Relaxed structures from a DFT study of In on Al's site in Al7BN8 (Cm)

They can include metastable forms and reference structures, such as a clean host or a free molecule. Learned potentials proposed many of the starting structures, and made any amorphous part.

A periodic cell (Al41B6InN48, charge +1, atomic moments summing to 0.7 μB), relaxed in r2SCAN:
96
Lattice="9.7657 0 0.0055 4.8829 -9.1373 0.0027 -0.0177 0 -10.5579" pbc="T T T"
Al 4.941 -9.135 -10.477
N 7.863 -9.135 -10.532
Al 5.008 -6.104 -10.535
N 12.9 -6.092 -10.545
N 8.018 -3.043 -10.547
Al 9.891 -3.029 -10.533
N 12.846 -9.136 -10.118
Al 2.492 -4.584 -9.655
Al 7.376 -4.551 -9.652
N 5.498 -7.612 -9.6
Al 7.363 -7.623 -9.621
N 5.501 -4.576 -9.641
N 10.383 -4.555 -9.638
Al 2.483 -1.512 -9.623
N 10.383 -1.52 -9.597
Al 12.275 -7.461 -9.491
N 10.425 -7.407 -9.542
N 5.542 -1.724 -9.546
Al 7.392 -1.673 -9.495
Al 4.963 -4.588 -7.862
Al 9.847 -4.544 -7.858
N 7.923 -7.738 -7.786
Al 4.971 -7.59 -7.824
Al 9.831 -7.592 -7.811
N 3.045 -4.685 -7.811
N 7.929 -4.449 -7.806
Al 4.95 -1.541 -7.815
Al 9.854 -1.541 -7.822
N 3.044 -1.399 -7.791
N 12.827 -7.438 -7.701
N 7.944 -1.693 -7.707
N 5.709 -9.134 -7.007
B 7.339 -9.132 -6.992
N 10.433 -9.135 -7.016
Al 12.272 -9.136 -6.992
N 5.554 -6.081 -6.975
Al 7.386 -6.083 -6.976
N 10.596 -6.058 -6.992
B 12.23 -6.063 -6.965
Al 2.504 -3.051 -6.98
N 5.715 -3.073 -6.995
B 7.345 -3.076 -6.966
N 10.437 -3.05 -6.973
N 7.862 -9.136 -5.403
N 12.757 -6.052 -5.387
N 7.873 -3.084 -5.39
Al 5.006 -9.135 -5.261
Al 9.757 -9.135 -5.302
N 12.893 -9.136 -5.265
Al 4.887 -6.081 -5.27
Al 9.882 -6.058 -5.263
Al 4.998 -3.075 -5.266
Al 9.771 -3.051 -5.268
N 3.13 -3.046 -5.251
N 8.013 -6.088 -5.248
Al 12.246 -7.611 -4.458
Al 7.364 -1.524 -4.462
N 5.492 -7.591 -4.361
Al 7.369 -7.585 -4.382
N 10.375 -7.619 -4.41
Al 7.371 -4.613 -4.35
Al 2.489 -4.522 -4.353
Al 2.485 -1.55 -4.386
N 5.492 -1.514 -4.413
N 10.374 -1.541 -4.358
N 5.495 -4.596 -4.338
N 10.378 -4.536 -4.336
Al 9.805 -7.552 -2.655
Al 4.922 -1.582 -2.658
N 12.796 -7.774 -2.591
Al 4.966 -7.63 -2.591
Al 4.951 -4.564 -2.572
Al 9.835 -4.57 -2.569
Al 9.85 -1.502 -2.588
N 7.913 -1.362 -2.595
N 7.909 -7.496 -2.529
N 7.917 -4.683 -2.51
N 3.034 -4.454 -2.513
N 3.025 -1.64 -2.533
B 7.253 0 -2.295
N 10.668 -9.135 -2.019
N 5.487 -9.134 -1.685
Al 7.339 -9.136 -1.714
N 5.7 -6.098 -1.736
B 7.334 -6.087 -1.715
N 10.419 -6.1 -1.719
Al 12.254 -6.107 -1.701
B 2.451 -3.047 -1.719
N 5.536 -3.032 -1.722
Al 7.371 -3.029 -1.703
N 10.583 -3.033 -1.734
N 7.875 -6.094 -0.132
N 2.991 -3.042 -0.136
In 9.993 -9.134 -0.018
Al 9.767 -6.034 0.003
Al 4.883 -3.099 0.001

A periodic cell (Al41B6InN48, charge +4), relaxed in r2SCAN:
96
Lattice="9.7657 0 0.0055 4.8829 -9.1373 0.0027 -0.0177 0 -10.5579" pbc="T T T"
Al 9.979 -6.172 -10.5
N 8.01 -3.082 -10.545
N 10.532 -7.684 -9.687
Al 12.379 -7.647 -9.702
Al 2.501 -1.68 -9.744
Al 7.352 -1.561 -9.661
N 10.398 -1.518 -9.66
N 5.247 -7.681 -9.603
Al 2.523 -4.664 -9.642
N 5.532 -4.599 -9.641
N 10.384 -4.595 -9.602
N 5.474 -1.611 -9.632
N 8.323 -6.037 -9.5
Al 7.35 -4.362 -9.445
In 7.166 -8.249 -9.151
N 8.342 -6.674 -8.343
Al 10.18 -7.516 -7.923
Al 4.942 -4.545 -7.86
Al 4.958 -1.488 -7.859
Al 9.791 -1.538 -7.898
Al 4.812 -7.551 -7.796
N 12.715 -7.457 -7.771
N 3.051 -4.689 -7.812
Al 9.832 -4.466 -7.813
N 7.899 -1.554 -7.815
N 2.993 -1.357 -7.787
N 7.911 -4.174 -7.677
N 10.354 -9.075 -7.018
Al 12.218 -9.122 -6.962
N 5.552 -6.081 -7.015
N 10.61 -5.986 -6.986
B 12.227 -6.041 -6.97
Al 2.487 -3.1 -6.965
N 5.675 -3.001 -7.007
N 10.432 -2.976 -6.975
N 0.865 -0.002 -7.034
Al 7.345 -5.771 -6.945
B 7.331 -2.936 -6.948
B 2.3 -0.438 -6.745
N 12.731 -6.082 -5.414
N 7.845 -2.987 -5.371
N 2.938 -0.073 -5.437
N 12.866 -9.13 -5.257
Al 4.863 -6.076 -5.277
N 7.998 -6.093 -5.299
Al 9.873 -6.081 -5.255
N 3.116 -3.057 -5.259
Al 4.989 -3.034 -5.257
Al 9.742 -3.019 -5.261
Al 4.865 -0.006 -5.291
Al 0.068 -0.002 -5.225
Al 7.332 -7.607 -4.468
N 5.474 -7.588 -4.388
N 10.334 -7.636 -4.38
Al 12.224 -7.64 -4.379
N 5.494 -4.59 -4.377
Al 7.365 -4.559 -4.412
Al 2.462 -4.545 -4.38
N 10.345 -4.537 -4.362
N 5.463 -1.488 -4.369
N 10.372 -1.533 -4.353
Al 2.47 -1.621 -4.312
Al 7.341 -1.472 -4.344
Al 4.913 -7.673 -2.614
Al 9.832 -7.621 -2.6
N 7.879 -7.468 -2.589
N 7.883 -4.778 -2.556
Al 9.828 -4.61 -2.589
Al 4.919 -4.548 -2.615
Al 4.941 -1.556 -2.592
Al 9.822 -1.537 -2.583
N 12.78 -7.761 -2.546
N 3.013 -4.47 -2.549
N 3.026 -1.686 -2.512
N 7.908 -1.43 -2.524
B 7.204 -6.123 -2.229
N 5.75 -6.121 -1.8
B 2.443 -3.108 -1.761
N 5.692 -0.021 -1.779
B 7.319 -0.045 -1.757
N 10.384 -6.114 -1.699
Al 12.253 -6.119 -1.736
N 5.531 -3.073 -1.731
Al 7.358 -3.078 -1.712
N 10.572 -3.079 -1.747
N 0.655 -0.012 -1.732
Al 2.482 -0.02 -1.736
N 2.996 -3.168 -0.153
N 7.852 -0.071 -0.177
N 3.229 -0.176 -0.05
Al 9.703 -0.078 -0.059
Al 5.033 -6.106 -0.02
N 12.928 -6.116 -0.022
Al 4.903 -3.098 -0.02
Al 9.896 -3.076 -0.006
Al 5.101 -0.06 -0.013

A periodic cell (Al41B6InN48, charge +3, atomic moments summing to 0.7 μB), relaxed in r2SCAN:
96
Lattice="9.7657 0 0.0055 4.8829 -9.1373 0.0027 -0.0177 0 -10.5579" pbc="T T T"
Al 9.904 -3.029 -10.547
Al 5.047 -0.004 -10.547
Al 12.295 -7.647 -9.864
N 5.233 -7.598 -9.678
N 10.364 -7.558 -9.66
Al 7.358 -4.491 -9.687
Al 7.373 -1.559 -9.69
In 7.327 -7.61 -9.58
Al 2.465 -4.603 -9.649
N 10.372 -4.567 -9.62
N 5.474 -4.531 -9.638
Al 2.51 -1.537 -9.646
N 5.511 -1.547 -9.636
N 10.4 -1.467 -9.63
N 12.614 -7.791 -8.015
Al 4.643 -7.474 -7.95
Al 10.727 -7.518 -7.867
Al 4.938 -4.515 -7.875
Al 9.812 -4.504 -7.873
Al 9.793 -1.554 -7.908
Al 5.055 -1.516 -7.865
N 7.914 -4.465 -7.834
N 7.911 -1.734 -7.813
N 3.024 -4.663 -7.743
N 3.144 -1.48 -7.726
N 6.842 -8.503 -7.392
N 5.531 -8.943 -7.115
N 10.411 -9.101 -6.984
N 5.434 -6.073 -7.032
N 5.731 -3.043 -6.999
B 7.339 -3.038 -6.983
N 10.433 -2.992 -6.996
Al 7.4 -0.158 -6.977
Al 7.219 -5.87 -6.886
N 10.657 -5.925 -6.933
Al 2.497 -3.046 -6.921
B 2.838 -0.372 -6.77
B 12.139 -5.647 -6.745
N 12.741 -6.019 -5.388
N 7.881 -3.063 -5.421
N 12.906 -9.135 -5.272
Al 4.872 -6.071 -5.263
N 8.008 -6.128 -5.299
Al 9.772 -3.029 -5.271
N 3.076 -0.113 -5.331
Al 4.989 -9.12 -5.216
Al 9.877 -6.074 -5.224
N 3.149 -3.059 -5.223
Al 5.028 -3.046 -5.241
Al 4.978 -0.007 -5.234
N 5.519 -7.58 -4.389
Al 7.394 -7.607 -4.355
N 10.386 -7.617 -4.362
Al 12.258 -7.632 -4.37
N 5.524 -4.597 -4.37
Al 7.396 -4.595 -4.351
N 5.54 -1.513 -4.351
Al 7.405 -1.512 -4.362
N 10.411 -1.526 -4.372
Al 2.485 -4.498 -4.289
N 10.373 -4.523 -4.349
Al 2.518 -1.617 -4.282
N 12.83 -7.721 -2.558
Al 4.978 -7.615 -2.588
Al 9.856 -7.597 -2.571
Al 9.845 -4.565 -2.569
Al 4.983 -4.543 -2.587
Al 4.985 -1.538 -2.573
Al 9.861 -1.506 -2.58
N 7.951 -1.405 -2.556
N 7.938 -7.496 -2.53
N 7.936 -4.691 -2.544
N 3.067 -4.424 -2.504
N 3.068 -1.674 -2.489
N 10.609 -9.136 -1.758
N 5.726 -6.079 -1.757
B 7.346 -6.059 -1.755
B 7.352 -0.04 -1.772
N 5.575 -9.127 -1.73
N 10.44 -6.078 -1.732
Al 12.271 -6.073 -1.74
B 2.475 -3.047 -1.706
N 5.57 -3.043 -1.713
Al 7.406 -3.038 -1.72
N 10.613 -3.034 -1.735
Al 2.529 -0.015 -1.716
N 7.916 -5.951 -0.208
N 7.862 -0.06 -0.235
N 2.997 -3.065 -0.092
N 12.873 -6.058 -0.009
Al 4.966 -6.031 -0.04
Al 9.796 -6.049 -0.017
Al 4.891 -3.034 -0.012
N 8.053 -3.025 0.002
N 3.213 -0.116 -0.003
Al 9.742 -0.016 -0.046

A periodic cell (Al41B6InN48, charge -2), relaxed in r2SCAN:
96
Lattice="9.7657 0 0.0055 4.8829 -9.1373 0.0027 -0.0177 0 -10.5579" pbc="T T T"
Al 9.724 -0.037 -10.551
Al 4.936 -6.074 -10.531
N 12.837 -6.044 -10.516
Al 4.801 -3.056 -10.488
N 8.033 -3.026 -10.527
Al 9.922 -3.044 -10.54
Al 5.045 -0.041 -10.537
In 7.384 -7.684 -9.602
N 5.272 -7.643 -9.622
N 10.338 -7.597 -9.623
Al 12.251 -7.564 -9.625
N 5.511 -4.577 -9.635
N 10.39 -4.581 -9.624
Al 2.543 -4.469 -9.563
Al 7.38 -4.512 -9.639
Al 2.566 -1.688 -9.563
N 5.533 -1.555 -9.624
Al 7.385 -1.56 -9.617
N 10.401 -1.501 -9.633
Al 4.855 -4.527 -7.878
Al 4.852 -1.583 -7.877
Al 9.853 -7.659 -7.805
Al 4.873 -7.582 -7.815
N 12.744 -7.565 -7.767
Al 9.872 -4.569 -7.846
N 7.942 -4.445 -7.788
N 7.954 -1.667 -7.783
Al 9.89 -1.518 -7.846
N 2.975 -4.918 -7.699
N 2.973 -1.177 -7.68
N 7.964 -7.686 -7.576
Al 2.577 -3.05 -7.185
N 5.666 -9.081 -6.98
B 12.196 -6.164 -6.96
N 5.515 -6.06 -6.992
N 10.555 -6.13 -6.974
N 5.743 -3.056 -6.997
B 7.352 -3.048 -6.996
N 10.46 -3.047 -7.007
N 5.527 -0.066 -6.98
Al 7.36 -0.062 -6.962
B 7.35 -9.065 -6.913
Al 7.357 -6.039 -6.928
N 12.737 -6.15 -5.354
N 7.886 -3.048 -5.39
N 7.852 -9.109 -5.315
Al 4.866 -6.089 -5.269
N 3.135 -3.058 -5.345
Al 5.002 -3.052 -5.273
Al 9.788 -3.049 -5.303
Al 4.866 -0.022 -5.266
Al 4.992 -9.126 -5.242
N 7.995 -6.073 -5.197
Al 9.868 -6.107 -5.237
N 7.999 -0.015 -5.227
Al 7.368 -4.575 -4.352
Al 2.498 -4.549 -4.438
N 10.381 -4.55 -4.375
Al 2.491 -1.577 -4.431
Al 7.377 -1.51 -4.354
N 10.373 -1.548 -4.37
N 10.365 -7.656 -4.338
Al 12.247 -7.665 -4.33
N 5.485 -7.582 -4.332
Al 7.366 -7.574 -4.316
N 5.493 -4.588 -4.349
N 5.502 -1.519 -4.348
Al 4.958 -7.625 -2.555
Al 9.832 -7.614 -2.56
Al 9.834 -4.579 -2.599
N 3.038 -4.474 -2.607
Al 4.947 -4.549 -2.572
N 3.034 -1.67 -2.615
Al 4.945 -1.556 -2.575
Al 9.839 -1.52 -2.591
N 12.807 -7.747 -2.49
N 7.92 -7.498 -2.481
N 7.918 -4.669 -2.532
N 7.925 -1.401 -2.515
B 2.464 -3.073 -1.804
N 10.565 -3.054 -1.777
N 5.7 -6.086 -1.718
B 7.353 -6.056 -1.708
N 10.432 -6.089 -1.733
Al 12.269 -6.068 -1.701
N 5.536 -3.049 -1.678
Al 7.378 -3.038 -1.679
Al 2.511 -0.072 -1.721
N 0.665 -0.013 -1.71
N 5.716 -0.009 -1.746
B 7.338 -0.004 -1.709
N 2.953 -3.091 -0.344
N 7.931 -5.961 -0.211
N 7.846 -0.004 -0.121
Al 9.819 -6.062 0.001
N 3.217 -0.223 -0.047

A periodic cell (Al104B15InN120), relaxed in r2SCAN:
240
Lattice="9.7746 -9.1373 5.2844 -9.7746 -9.1373 -5.2844 4.8652 -9.1373 -10.5552" pbc="T T T"
Al 0.053 -22.855 -13.136
Al 0.067 -19.793 -13.132
N -1.849 -19.674 -13.081
Al 0.095 -16.77 -13.093
Al -4.885 -16.737 -13.105
Al 0.061 -13.695 -13.133
N -1.798 -16.897 -12.867
N 0.811 -21.327 -12.287
N 0.664 -18.294 -12.255
N -4.24 -15.23 -12.27
N 0.815 -15.222 -12.28
B -2.427 -18.26 -12.217
Al -2.398 -15.216 -12.209
N 2.966 -21.318 -10.672
N 2.969 -15.229 -10.671
N -1.919 -12.185 -10.678
Al 4.864 -21.317 -10.552
N -1.917 -18.294 -10.628
Al -0.019 -12.184 -10.554
N 3.079 -24.344 -10.544
Al 0.113 -21.319 -10.532
Al -0.016 -18.283 -10.543
N 3.129 -18.274 -10.526
Al -4.903 -15.226 -10.55
N -1.76 -15.213 -10.493
Al 0.116 -15.224 -10.521
Al 4.866 -15.23 -10.549
N 3.125 -12.184 -10.531
N 5.269 -25.909 -9.627
Al 2.464 -22.867 -9.641
N 5.483 -22.82 -9.633
N 0.606 -19.777 -9.626
Al 2.485 -19.764 -9.639
N 5.486 -19.822 -9.631
N 0.602 -16.778 -9.633
Al 2.484 -16.785 -9.641
N -4.281 -16.724 -9.633
Al -2.399 -16.719 -9.625
N 5.486 -16.725 -9.63
N -4.284 -13.728 -9.633
Al -2.404 -13.727 -9.623
N 0.607 -13.675 -9.63
Al 2.487 -13.673 -9.64
N 5.485 -13.733 -9.632
N 0.596 -10.689 -9.633
Al 2.473 -10.698 -9.642
N 5.492 -10.631 -9.635
Al 4.945 -22.857 -7.854
Al 0.066 -19.81 -7.851
Al 4.948 -19.787 -7.854
Al 9.828 -19.81 -7.852
Al 4.95 -16.764 -7.852
Al 0.067 -16.74 -7.853
Al 9.825 -16.742 -7.854
Al -4.821 -13.693 -7.855
Al 0.067 -13.714 -7.852
Al 4.951 -13.692 -7.854
Al -4.817 -10.673 -7.866
Al 0.063 -10.65 -7.856
Al 4.956 -10.663 -7.853
N 3.026 -22.974 -7.8
N 7.915 -22.728 -7.798
N 7.912 -19.924 -7.795
N 3.032 -19.674 -7.796
N 3.032 -16.877 -7.799
N -1.85 -16.625 -7.787
N 7.911 -16.628 -7.797
N -1.85 -13.824 -7.786
N 7.911 -13.831 -7.796
N 3.034 -13.578 -7.797
N -6.735 -10.81 -7.834
N 3.032 -10.779 -7.801
N -1.848 -10.536 -7.801
N 2.993 -7.486 -7.775
N 0.654 -21.321 -6.989
Al 2.494 -21.325 -6.983
N 5.698 -21.323 -7.012
B 7.328 -21.321 -6.992
N 10.419 -21.32 -6.985
N 0.818 -18.274 -7.012
B 2.448 -18.275 -6.996
N 5.538 -18.276 -6.991
Al 7.378 -18.275 -6.974
N 10.574 -18.276 -7.016
N -4.065 -15.227 -7.014
B -2.434 -15.226 -6.991
N 0.655 -15.228 -6.992
Al 2.496 -15.229 -6.983
N 5.701 -15.228 -7.013
B 7.33 -15.229 -6.993
N 10.409 -15.231 -6.994
B -7.318 -12.194 -7.008
N -4.231 -12.181 -6.993
Al -2.389 -12.177 -6.976
N 0.821 -12.18 -7.014
B 2.45 -12.178 -6.999
N 5.538 -12.178 -6.993
Al 7.379 -12.18 -6.977
N -4.049 -9.138 -7.031
B -2.427 -9.136 -7.007
N 0.645 -9.141 -6.988
Al 2.482 -9.142 -6.971
N 5.703 -9.127 -7.002
N 2.976 -18.275 -5.399
N 12.711 -18.291 -5.401
N -1.907 -15.229 -5.395
N 7.861 -15.231 -5.396
N -6.788 -12.217 -5.409
N 2.977 -12.176 -5.405
N -6.555 -9.293 -5.354
N -1.915 -9.135 -5.396
N 2.97 -6.09 -5.392
N 3.132 -21.327 -5.262
Al 5.008 -21.321 -5.254
Al 0.127 -18.273 -5.254
Al 4.876 -18.274 -5.276
N 8.019 -18.274 -5.251
Al 9.899 -18.274 -5.251
Al 14.596 -18.297 -5.283
Al -0.008 -15.228 -5.276
N 3.135 -15.228 -5.259
Al 5.013 -15.229 -5.255
Al 9.762 -15.23 -5.272
Al -4.888 -12.188 -5.275
N -1.743 -12.183 -5.255
Al 0.131 -12.182 -5.258
Al 4.877 -12.181 -5.278
Al -4.708 -9.168 -5.272
Al -0.013 -9.136 -5.274
N 3.131 -9.135 -5.25
Al 0.117 -6.091 -5.251
N 8.013 -12.182 -5.249
Al 5.009 -9.136 -5.246
N 0.61 -19.823 -4.359
Al 2.492 -19.837 -4.378
N 5.498 -19.772 -4.36
Al 7.378 -19.763 -4.362
Al -2.39 -16.784 -4.363
N 5.499 -16.778 -4.359
Al 7.38 -16.784 -4.362
N 0.613 -16.725 -4.356
Al 2.495 -16.716 -4.366
N 10.384 -16.726 -4.352
Al 12.273 -16.718 -4.359
N -4.269 -13.685 -4.357
Al -2.388 -13.672 -4.367
N 0.613 -13.73 -4.361
Al 2.493 -13.73 -4.384
N 5.501 -13.678 -4.364
Al 7.38 -13.676 -4.364
Al -7.265 -10.673 -4.378
Al -2.374 -10.699 -4.356
N 0.611 -10.633 -4.355
Al 2.494 -10.626 -4.364
N -4.303 -7.587 -4.353
Al -2.402 -7.581 -4.363
N 0.606 -7.639 -4.354
Al 2.488 -7.646 -4.362
N 0.606 -4.543 -4.354
Al 2.489 -4.536 -4.363
N 10.364 -13.729 -4.346
N -4.244 -10.703 -4.348
N 5.489 -10.688 -4.349
Al 7.37 -10.705 -4.341
In -7.257 -7.628 -4.343
Al 0.079 -16.759 -2.576
Al 9.85 -16.763 -2.574
Al 4.962 -16.741 -2.581
N 3.044 -13.802 -2.56
Al 0.075 -13.691 -2.582
Al 4.962 -13.713 -2.589
Al 9.835 -13.691 -2.569
Al 0.083 -10.673 -2.574
Al 4.954 -10.646 -2.572
Al 0.071 -7.602 -2.575
Al 4.956 -7.623 -2.571
Al 0.075 -4.58 -2.574
N -1.844 -16.878 -2.518
N 7.935 -16.878 -2.518
N 3.046 -16.627 -2.525
N -1.842 -13.579 -2.524
N 7.923 -13.578 -2.515
N -1.83 -10.789 -2.515
N 7.922 -10.789 -2.505
N 3.038 -10.527 -2.52
N 3.039 -7.739 -2.519
N -1.85 -7.49 -2.519
N -1.84 -4.694 -2.517
N 3.037 -4.453 -2.522
N 0.665 -18.274 -1.711
Al 2.508 -18.302 -1.742
Al -2.395 -15.225 -1.714
N 0.823 -15.221 -1.732
B 2.47 -15.178 -1.739
N 5.562 -15.227 -1.731
Al 7.398 -15.229 -1.705
N 10.579 -15.222 -1.722
B 12.206 -15.227 -1.702
B -2.424 -12.186 -1.716
N 0.666 -12.184 -1.71
Al 2.507 -12.174 -1.707
N 5.708 -12.183 -1.731
B 7.338 -12.184 -1.71
Al -2.367 -9.147 -1.696
N 0.825 -9.135 -1.733
B 2.456 -9.133 -1.716
N 5.545 -9.136 -1.709
Al 7.386 -9.137 -1.692
B -2.423 -6.087 -1.711
N 0.66 -6.093 -1.711
Al 2.502 -6.095 -1.699
Al -2.379 -3.045 -1.702
N 0.825 -3.047 -1.735
N 3.04 -15.07 -0.236
N 7.867 -12.184 -0.113
N 2.984 -9.13 -0.118
Al 0.074 -15.205 0.009
Al 4.917 -15.199 -0.017
N 8.013 -15.23 0.033
Al 5.02 -12.174 0.027
Al 9.765 -12.183 0.009
N 3.145 -12.149 0.021
Al 0.138 -9.135 0.027
Al 4.884 -9.135 0.007
N 8.025 -9.136 0.032
N 3.142 -6.099 0.026
Al 5.019 -6.093 0.028
Al 0.137 -3.047 0.024
N 5.513 -13.72 0.931
Al 7.39 -13.733 0.924
Al 2.5 -13.633 0.901
Al 2.5 -10.677 0.916
N 5.506 -10.629 0.927
Al 7.386 -10.627 0.918
Al 2.5 -7.582 0.916
N 5.504 -7.64 0.926
Al 2.5 -4.614 0.915
Al 9.851 -10.65 2.704
N 7.931 -10.537 2.761
B 7.336 -9.142 3.561

A periodic cell (Al104B15InN120, charge +2), relaxed in r2SCAN:
240
Lattice="9.7746 -9.1373 5.2844 -9.7746 -9.1373 -5.2844 4.8652 -9.1373 -10.5552" pbc="T T T"
N -1.441 -15.935 -13.52
Al -4.878 -16.724 -13.098
Al 0.091 -13.632 -13.112
N -1.885 -19.68 -13.044
N 0.809 -21.301 -12.299
N 0.616 -18.198 -12.32
N -4.2 -15.22 -12.297
N 0.93 -15.133 -12.266
Al -2.376 -14.96 -12.26
B -2.582 -18.708 -12.061
N 2.972 -21.31 -10.684
N -1.937 -18.334 -10.726
N 3.013 -15.208 -10.661
N 3.119 -24.335 -10.565
Al -0.003 -18.264 -10.592
N 3.123 -18.266 -10.55
Al -4.885 -15.213 -10.567
N -1.737 -15.219 -10.568
Al 0.152 -15.202 -10.551
Al -0.012 -12.15 -10.551
N -1.909 -12.125 -10.635
Al 0.119 -21.318 -10.543
N 3.147 -12.163 -10.531
Al 2.474 -22.86 -9.656
N 0.596 -19.757 -9.665
Al 2.485 -19.752 -9.658
N 0.597 -16.771 -9.668
Al 2.494 -16.77 -9.664
N -4.272 -16.723 -9.663
Al -2.402 -16.705 -9.681
N -4.258 -13.722 -9.656
Al 2.5 -13.656 -9.652
Al 2.46 -10.689 -9.655
N 5.514 -10.627 -9.655
N 5.227 -25.928 -9.634
N 5.515 -22.816 -9.64
N 5.502 -19.819 -9.641
N 5.503 -16.729 -9.642
Al -2.376 -13.708 -9.643
N 0.616 -13.658 -9.643
N 5.51 -13.727 -9.638
N 0.6 -10.659 -9.633
Al 4.936 -22.829 -7.858
Al 0.08 -19.801 -7.875
Al 4.955 -19.761 -7.86
Al 9.841 -19.773 -7.855
Al 4.953 -16.755 -7.87
Al 0.07 -16.735 -7.884
Al 9.833 -16.723 -7.866
Al -4.801 -13.688 -7.877
Al 0.076 -13.708 -7.87
Al 4.952 -13.703 -7.87
N -6.718 -10.799 -7.856
Al -4.803 -10.668 -7.877
Al 4.925 -10.712 -7.894
Al 0.066 -10.636 -7.864
N 3.036 -22.967 -7.816
N 7.926 -19.834 -7.796
N 3.034 -19.658 -7.821
N 3.034 -16.872 -7.824
N -1.846 -16.63 -7.84
N 7.919 -16.599 -7.803
N -1.84 -13.827 -7.809
N 7.933 -13.84 -7.816
N 3.039 -13.567 -7.807
N 3.033 -10.775 -7.815
N -1.842 -10.517 -7.802
N 3.016 -7.485 -7.777
N 7.931 -22.46 -7.678
N 0.668 -21.312 -7.018
Al 2.508 -21.312 -7.002
N 5.696 -21.284 -7.014
N 10.452 -21.261 -6.968
B 7.358 -21.215 -6.963
N 0.823 -18.266 -7.038
B 2.454 -18.272 -7.031
N 5.54 -18.25 -6.993
Al 7.381 -18.227 -6.973
N 10.586 -18.246 -7.021
N -4.055 -15.225 -7.038
B -2.43 -15.22 -7.021
N 0.659 -15.226 -7.016
Al 2.498 -15.226 -7.019
N 5.706 -15.223 -7.022
B 7.34 -15.238 -7.009
N 10.42 -15.215 -6.998
Al 7.375 -12.265 -6.97
B -7.299 -12.201 -7.029
N -4.216 -12.176 -7.011
Al -2.377 -12.172 -6.996
N 0.826 -12.173 -7.025
B 2.449 -12.18 -7.017
N 5.542 -12.19 -7
N 5.736 -9.19 -7.003
N -4.041 -9.132 -7.049
B -2.407 -9.137 -7.022
N 0.658 -9.129 -7.004
Al 2.484 -9.14 -6.984
N 2.991 -18.279 -5.429
N 12.699 -18.28 -5.415
N -1.902 -15.229 -5.422
N 7.86 -15.222 -5.403
N -6.761 -12.238 -5.422
N 2.987 -12.173 -5.416
N -6.495 -9.347 -5.393
N -1.867 -9.161 -5.42
N 2.991 -6.089 -5.406
N 3.149 -21.321 -5.28
Al 5.026 -21.3 -5.262
Al 0.128 -18.275 -5.284
Al 4.892 -18.263 -5.28
Al 14.557 -18.321 -5.312
Al 9.901 -18.249 -5.257
Al -0.011 -15.231 -5.306
N 3.138 -15.227 -5.29
Al 5.018 -15.226 -5.27
Al 9.763 -15.222 -5.281
Al -4.863 -12.196 -5.294
N -1.74 -12.187 -5.27
Al 0.128 -12.177 -5.274
Al 4.882 -12.188 -5.279
N 8.011 -12.197 -5.254
Al -4.632 -9.161 -5.282
Al 0.019 -9.147 -5.288
N 3.131 -9.143 -5.26
Al 0.159 -6.077 -5.265
N 8.023 -18.241 -5.249
Al 4.988 -9.143 -5.22
Al 2.492 -16.738 -4.46
Al 2.487 -13.724 -4.451
N 0.63 -19.81 -4.376
Al 2.509 -19.836 -4.403
N 5.503 -19.754 -4.362
Al 7.383 -19.726 -4.352
Al -2.39 -16.779 -4.387
Al 7.379 -16.765 -4.358
N 0.621 -16.725 -4.379
N 10.396 -16.705 -4.354
Al 12.281 -16.703 -4.37
N -4.257 -13.687 -4.373
Al -2.385 -13.676 -4.391
N 0.616 -13.733 -4.379
Al 7.377 -13.69 -4.356
N 10.373 -13.722 -4.359
Al -7.253 -10.73 -4.418
Al -2.359 -10.702 -4.367
N 5.501 -10.693 -4.353
N 0.621 -10.643 -4.358
Al 2.495 -10.634 -4.363
N -4.099 -7.636 -4.406
Al -2.259 -7.595 -4.391
N 0.618 -7.639 -4.366
Al 2.5 -7.643 -4.371
N 0.637 -4.527 -4.37
Al 2.514 -4.527 -4.381
N 5.49 -16.758 -4.345
N 5.489 -13.683 -4.348
N -4.244 -10.71 -4.35
Al 7.375 -10.744 -4.316
In -7.391 -7.888 -4.338
Al 0.053 -16.793 -2.614
Al 4.981 -16.72 -2.565
Al 9.85 -16.748 -2.58
N 3.013 -16.582 -2.563
N 3.01 -13.897 -2.561
Al -4.791 -13.708 -2.598
Al 0.051 -13.662 -2.614
Al 4.971 -13.728 -2.568
Al 9.843 -13.69 -2.579
Al 0.085 -10.662 -2.579
Al 4.957 -10.655 -2.568
Al -4.778 -10.624 -2.583
Al 0.106 -7.598 -2.575
Al 4.97 -7.625 -2.587
Al -4.568 -7.465 -2.649
Al 0.128 -4.572 -2.583
N -1.839 -16.861 -2.539
N 7.928 -16.856 -2.514
N -1.844 -13.57 -2.54
N 7.919 -13.582 -2.516
N -1.837 -10.773 -2.52
N 7.934 -10.787 -2.514
N 3.046 -10.568 -2.524
N 3.055 -7.75 -2.534
N -1.805 -7.473 -2.519
N -1.767 -4.657 -2.501
N 3.057 -4.444 -2.537
B 2.335 -15.238 -2.213
Al 2.51 -18.319 -1.769
N 0.872 -15.235 -1.79
N 0.675 -18.271 -1.717
Al -2.39 -15.217 -1.726
Al 7.387 -15.219 -1.682
N 10.604 -15.216 -1.737
B 12.22 -15.224 -1.71
B -2.421 -12.166 -1.722
N 0.662 -12.189 -1.719
Al 2.494 -12.202 -1.689
N 5.706 -12.188 -1.732
B 7.354 -12.19 -1.708
Al -2.371 -9.113 -1.719
N 0.843 -9.139 -1.739
B 2.468 -9.141 -1.716
N 5.555 -9.138 -1.727
Al 7.394 -9.13 -1.712
N 0.696 -6.088 -1.718
Al 2.53 -6.098 -1.715
B -2.354 -6.021 -1.692
Al -2.353 -3.016 -1.705
N 0.856 -3.035 -1.745
N 5.512 -15.217 -1.646
N 7.901 -12.162 -0.134
N 3.001 -9.139 -0.136
Al 0.113 -15.195 0.002
N 8.064 -15.203 0.023
Al 0.007 -12.171 0.001
N 3.164 -12.206 0.026
Al 5.057 -12.178 0.039
Al 9.794 -12.169 -0.014
Al 0.141 -9.133 0.016
Al 4.899 -9.132 -0.007
N 8.032 -9.126 0.01
Al 0.035 -6.09 -0.001
N 3.161 -6.109 0.009
Al 5.032 -6.094 0.009
Al 0.151 -3.058 0.005
Al 5.062 -15.205 0.147
N 3.331 -15.189 0.851
Al 7.476 -13.702 0.94
Al 2.523 -10.669 0.91
N 5.518 -10.618 0.919
Al 7.399 -10.617 0.904
Al 2.515 -7.587 0.904
N 5.511 -7.635 0.913
Al 2.521 -4.631 0.898
N 5.626 -13.659 0.978
Al 2.512 -13.547 1.105
Al 9.865 -10.654 2.681
N 7.952 -10.514 2.747
B 7.333 -9.132 3.549
